Relaxed crystal structures

ClF (P21/c), relaxed in r2SCAN+rVV10:
{"group": "P2_1/c", "cell": {"a": 3.629, "b": 3.72, "c": 13.123, "beta": 124.21}, "sites": [["Cl", "4e", 0.0211, 0.49, 0.3269], ["F", "4e", 0.0452, 0.2128, 0.4304]]}

ClF3 (P-1), relaxed in r2SCAN+rVV10:
{"group": "P-1", "cell": {"a": 4.196, "b": 8.518, "c": 4.246, "alpha": 127.97, "beta": 84.95, "gamma": 107.24}, "sites": [["Cl", "2i", -0.0055, 0.1952, 0.0001], ["F", "2i", 0.2783, 0.1814, 0.2675], ["F", "2i", 0.2315, 0.4305, 0.2078], ["F", "2i", 0.7383, 0.2222, 0.7561]]}

ClO2F (Cc), relaxed in r2SCAN+rVV10:
{"group": "Cc", "cell": {"a": 8.58, "b": 4.984, "c": 8.054, "beta": 134.64}, "sites": [["Cl", "4a", 0.945, 0.0047, 0.888], ["O", "4a", -0.0077, 0.2644, -0.0107], ["O", "4a", 0.1329, 0.8551, -0.0217], ["F", "4a", 0.8693, 0.8284, 0.0134]]}

(ClO2)ClO4 (P1), relaxed in r2SCAN+rVV10:
{"group": "P1", "cell": {"a": 5.911, "b": 4.933, "c": 4.667, "alpha": 64.28, "beta": 103.49, "gamma": 105.61}, "sites": [["Cl", "1a", 0, 0, 0], ["Cl", "1a", 0.4412, 0.3148, 0.3192], ["O", "1a", 0.0908, 0.2914, 0.0705], ["O", "1a", 0.978, 0.7444, 0.299], ["O", "1a", 0.7768, 0.046, 0.8052], ["O", "1a", 0.1686, 0.9884, 0.8328], ["O", "1a", 0.4511, 0.5833, 0.3685], ["O", "1a", 0.5729, 0.3471, 0.0828]]}

(ClO2F)(ClF3) (P1), relaxed in r2SCAN+rVV10:
{"group": "P1", "cell": {"a": 7.572, "b": 4.877, "c": 4.283, "alpha": 95.64, "beta": 80.25, "gamma": 55.73}, "sites": [["Cl", "1a", 0, 0, 0], ["Cl", "1a", 0.4394, 0.1253, 0.2865], ["F", "1a", 0.2323, -0.1141, 0.7586], ["F", "1a", 0.6601, 0.1279, 0.3752], ["F", "1a", 1.0242, 0.2599, 0.2722], ["F", "1a", -0.0019, 0.73, 0.7102], ["O", "1a", 0.3979, 0.3043, 1.0329], ["O", "1a", 0.5458, -0.232, 0.181]]}

ClO2F (Cc), relaxed in r2SCAN:
{"group": "Cc", "cell": {"a": 8.798, "b": 5.182, "c": 8.272, "beta": 134.42}, "sites": [["Cl", "4a", 0.945, 0.0031, 0.888], ["O", "4a", 0.9925, 0.255, 0.9831], ["O", "4a", 0.1263, 0.8563, 0.9745], ["F", "4a", 0.8733, 0.8414, 0.0144]]}

ClO2F (P212121), relaxed in r2SCAN+rVV10:
{"group": "P2_12_12_1", "cell": {"a": 6.197, "b": 7.952, "c": 4.821}, "sites": [["Cl", "4a", 0.9772, 0.1466, 0.203], ["O", "4a", 0.0383, 0.2234, 0.9471], ["O", "4a", 0.1516, 0.087, 0.3686], ["F", "4a", 0.8703, 0.9531, 0.0796]]}

ClO2F (P-1), relaxed in r2SCAN+rVV10:
{"group": "P-1", "cell": {"a": 4.815, "b": 4.321, "c": 6.762, "alpha": 93.59, "beta": 109.42, "gamma": 66.79}, "sites": [["Cl", "2i", 0.8703, 0.7835, 0.2155], ["F", "2i", 0.8555, 0.3878, 0.1275], ["O", "2i", 0.144, 0.6733, 0.402], ["O", "2i", 0.5688, 0.9415, 0.2486]]}
